Relaxed structures from a DFT study of Be on Co's site in Co (P63/mmc)

They can include metastable forms and reference structures, such as a clean host or a free molecule. Learned potentials proposed many of the starting structures, and made any amorphous part.

A periodic cell (BeCo95, net moment 160.5 μB), relaxed in RPBE:
96
Lattice="10.0649 0 0 -5.0325 8.7165 0 0 0 12.2159" pbc="T T T"
Be 0.003 1.455 1.013
Co 2.496 1.453 1.013
Co 5.036 1.457 1.013
Co 7.576 1.453 1.013
Co -1.242 3.613 1.013
Co 1.249 3.613 1.013
Co 3.78 3.634 1.013
Co 6.293 3.634 1.013
Co -2.516 5.81 1.013
Co 0.004 5.815 1.013
Co 2.523 5.81 1.013
Co 5.036 5.81 1.013
Co -3.782 8.012 1.013
Co -1.252 7.99 1.013
Co 1.26 7.99 1.013
Co 3.789 8.012 1.013
Co 1.243 0.738 3.034
Co 3.778 0.727 3.044
Co 6.294 0.727 3.044
Co 8.829 0.738 3.034
Co 0.004 2.885 3.034
Co -1.254 5.086 3.044
Co 1.261 5.086 3.044
Co 3.779 5.085 3.05
Co -2.513 7.265 3.044
Co 0.004 7.265 3.049
Co 2.519 7.266 3.044
Co 2.524 2.909 3.051
Co 5.036 2.908 3.05
Co 7.549 2.909 3.052
Co 6.293 5.086 3.05
Co 5.036 7.261 3.052
Co 0.004 1.454 5.109
Co 2.516 1.451 5.071
Co 5.036 1.452 5.082
Co 7.556 1.451 5.071
Co -1.25 3.632 5.07
Co 1.257 3.632 5.071
Co 3.777 3.632 5.09
Co 6.295 3.632 5.089
Co -2.511 5.813 5.082
Co 0.004 5.814 5.084
Co 2.518 5.814 5.082
Co 5.036 5.814 5.09
Co -3.769 7.996 5.071
Co -1.253 7.991 5.084
Co 1.261 7.991 5.084
Co 3.777 7.996 5.071
Co 1.263 0.727 7.12
Co 3.776 0.729 7.12
Co 6.296 0.73 7.121
Co 8.809 0.727 7.121
Co 0.004 2.908 7.121
Co 2.517 2.905 7.12
Co 5.036 2.905 7.12
Co 7.556 2.905 7.121
Co -1.255 5.083 7.121
Co 1.262 5.083 7.12
Co 3.777 5.087 7.12
Co 6.295 5.087 7.121
Co -2.515 7.266 7.121
Co 0.004 7.265 7.121
Co 2.523 7.266 7.121
Co 5.036 7.269 7.121
Co 0.004 1.454 9.132
Co 2.516 1.451 9.171
Co 5.036 1.452 9.16
Co 7.556 1.451 9.171
Co -1.249 3.632 9.171
Co 1.257 3.632 9.171
Co 3.777 3.632 9.153
Co 6.296 3.632 9.152
Co -2.511 5.813 9.159
Co 0.004 5.814 9.158
Co 2.518 5.813 9.16
Co 5.036 5.814 9.152
Co -3.769 7.996 9.171
Co -1.253 7.991 9.158
Co 1.261 7.991 9.158
Co 3.777 7.996 9.171
Co 1.243 0.738 11.207
Co 3.778 0.727 11.197
Co 6.294 0.727 11.197
Co 8.829 0.738 11.208
Co 0.003 2.885 11.208
Co 2.523 2.909 11.189
Co 5.036 2.908 11.191
Co 7.548 2.909 11.19
Co -1.254 5.086 11.197
Co 1.261 5.086 11.197
Co 3.779 5.085 11.191
Co 6.293 5.085 11.191
Co -2.512 7.265 11.197
Co 0.004 7.265 11.192
Co 2.52 7.265 11.197
Co 5.036 7.261 11.19

A periodic cell (BeCo95, net moment 155.4 μB), relaxed in RPBE:
96
Lattice="10.0649 0 0 -5.0325 8.7165 0 0 0 12.2159" pbc="T T T"
Be 0 1.453 1.018
Co 2.491 1.452 1.018
Co 5.032 1.455 1.018
Co 7.574 1.452 1.018
Co -1.245 3.61 1.018
Co 1.245 3.61 1.018
Co 3.775 3.632 1.018
Co 6.29 3.632 1.018
Co -2.519 5.81 1.018
Co 0 5.814 1.018
Co 2.519 5.81 1.018
Co 5.032 5.81 1.018
Co -3.786 8.012 1.018
Co -1.256 7.989 1.018
Co 1.256 7.989 1.018
Co 3.786 8.012 1.018
Co 1.241 0.736 3.04
Co 3.774 0.727 3.049
Co 6.291 0.727 3.049
Co 8.824 0.736 3.04
Co 0 2.885 3.04
Co -1.258 5.084 3.049
Co 1.258 5.084 3.049
Co -2.517 7.264 3.049
Co 2.517 7.264 3.049
Co 2.52 2.907 3.056
Co 5.032 2.907 3.056
Co 7.545 2.907 3.056
Co 3.776 5.084 3.056
Co 6.289 5.084 3.056
Co 0 7.264 3.054
Co 5.032 7.26 3.056
Co 2.512 1.449 5.077
Co 7.553 1.449 5.077
Co 0 1.453 5.109
Co 5.032 1.451 5.087
Co -1.253 3.63 5.077
Co 1.253 3.63 5.077
Co 3.773 3.631 5.094
Co 6.292 3.631 5.094
Co -2.514 5.812 5.087
Co 0 5.812 5.089
Co 2.514 5.812 5.087
Co 5.032 5.813 5.094
Co -3.773 7.995 5.077
Co -1.257 7.99 5.089
Co 1.257 7.99 5.089
Co 3.773 7.995 5.077
Co 1.259 0.726 7.126
Co 3.772 0.728 7.126
Co 6.293 0.728 7.126
Co 8.806 0.726 7.126
Co 0 2.906 7.126
Co 2.514 2.904 7.126
Co 5.032 2.905 7.126
Co 7.551 2.904 7.126
Co -1.259 5.082 7.126
Co 1.259 5.082 7.126
Co 3.774 5.085 7.126
Co 6.291 5.085 7.126
Co -2.519 7.265 7.126
Co 0 7.264 7.126
Co 2.519 7.265 7.126
Co 5.032 7.266 7.126
Co 0 1.453 9.143
Co 2.512 1.449 9.175
Co 7.553 1.449 9.175
Co 5.032 1.451 9.165
Co -1.253 3.63 9.175
Co 1.253 3.63 9.175
Co 3.773 3.631 9.158
Co 6.292 3.631 9.158
Co -2.514 5.812 9.165
Co 0 5.812 9.163
Co 2.514 5.812 9.165
Co 5.032 5.813 9.158
Co -3.773 7.995 9.175
Co -1.257 7.99 9.163
Co 1.257 7.99 9.163
Co 3.773 7.995 9.175
Co 1.241 0.736 11.212
Co 3.774 0.727 11.203
Co 6.291 0.727 11.203
Co 8.824 0.736 11.212
Co 0 2.885 11.212
Co 2.52 2.907 11.196
Co 5.032 2.907 11.196
Co 7.545 2.907 11.196
Co -1.258 5.084 11.203
Co 1.258 5.084 11.203
Co 3.776 5.084 11.196
Co 6.289 5.084 11.196
Co -2.517 7.264 11.203
Co 0 7.264 11.198
Co 2.517 7.264 11.203
Co 5.032 7.26 11.196

A periodic cell (BeCo95, net moment 148.8 μB), relaxed in PBEsol:
96
Lattice="9.825 0 0 -4.9125 8.5087 0 0 0 11.9028" pbc="T T T"
Be 0 1.418 0.992
Co 2.435 1.418 0.992
Co 4.912 1.42 0.992
Co 7.39 1.418 0.992
Co -1.217 3.527 0.992
Co 1.217 3.527 0.992
Co 3.685 3.546 0.992
Co 6.14 3.546 0.992
Co -2.458 5.672 0.992
Co 0 5.675 0.992
Co 2.458 5.672 0.992
Co 4.912 5.672 0.992
Co -3.694 7.818 0.992
Co -1.226 7.798 0.992
Co 1.226 7.798 0.992
Co 3.694 7.818 0.992
Co 1.214 0.717 2.968
Co 3.684 0.709 2.971
Co 6.141 0.709 2.971
Co 8.611 0.717 2.968
Co 0 2.82 2.968
Co 2.458 2.837 2.975
Co 4.912 2.838 2.978
Co 7.367 2.837 2.975
Co -1.228 4.963 2.971
Co 1.228 4.963 2.971
Co 3.686 4.963 2.978
Co 6.139 4.963 2.978
Co -2.456 7.09 2.971
Co 0 7.091 2.975
Co 2.457 7.09 2.971
Co 4.912 7.089 2.975
Co 0 1.418 4.966
Co 2.453 1.414 4.951
Co 4.912 1.417 4.957
Co 7.372 1.414 4.951
Co -1.223 3.545 4.951
Co 1.223 3.545 4.951
Co 3.683 3.544 4.962
Co 6.142 3.544 4.962
Co -2.455 5.673 4.957
Co 0 5.673 4.958
Co 2.455 5.673 4.957
Co 4.912 5.675 4.962
Co -3.683 7.804 4.951
Co -1.227 7.799 4.958
Co 1.227 7.799 4.958
Co 3.683 7.804 4.951
Co 1.228 0.709 6.943
Co 3.683 0.71 6.943
Co 6.142 0.71 6.943
Co 8.597 0.709 6.943
Co 0 2.836 6.943
Co 2.454 2.835 6.943
Co 4.912 2.836 6.943
Co 7.371 2.835 6.943
Co -1.228 4.961 6.943
Co 1.228 4.961 6.943
Co 3.684 4.964 6.943
Co 6.141 4.964 6.943
Co -2.458 7.092 6.943
Co 0 7.091 6.943
Co 2.458 7.092 6.943
Co 4.912 7.093 6.943
Co 0 1.418 8.92
Co 2.453 1.414 8.935
Co 4.912 1.417 8.929
Co 7.372 1.414 8.935
Co -1.223 3.545 8.935
Co 1.223 3.545 8.935
Co 3.683 3.544 8.925
Co 6.142 3.544 8.925
Co -2.455 5.673 8.929
Co 0 5.673 8.929
Co 2.455 5.673 8.929
Co 4.912 5.675 8.925
Co -3.683 7.804 8.935
Co -1.227 7.799 8.929
Co 1.227 7.799 8.929
Co 3.683 7.804 8.935
Co 1.214 0.717 10.918
Co 3.684 0.709 10.915
Co 6.141 0.709 10.915
Co 8.611 0.717 10.918
Co 0 2.82 10.918
Co 2.458 2.837 10.912
Co 4.912 2.838 10.909
Co 7.367 2.837 10.912
Co -1.228 4.963 10.915
Co 1.228 4.963 10.915
Co 3.686 4.963 10.909
Co 6.139 4.963 10.909
Co -2.456 7.09 10.915
Co 0 7.091 10.912
Co 2.457 7.09 10.915
Co 4.912 7.089 10.912
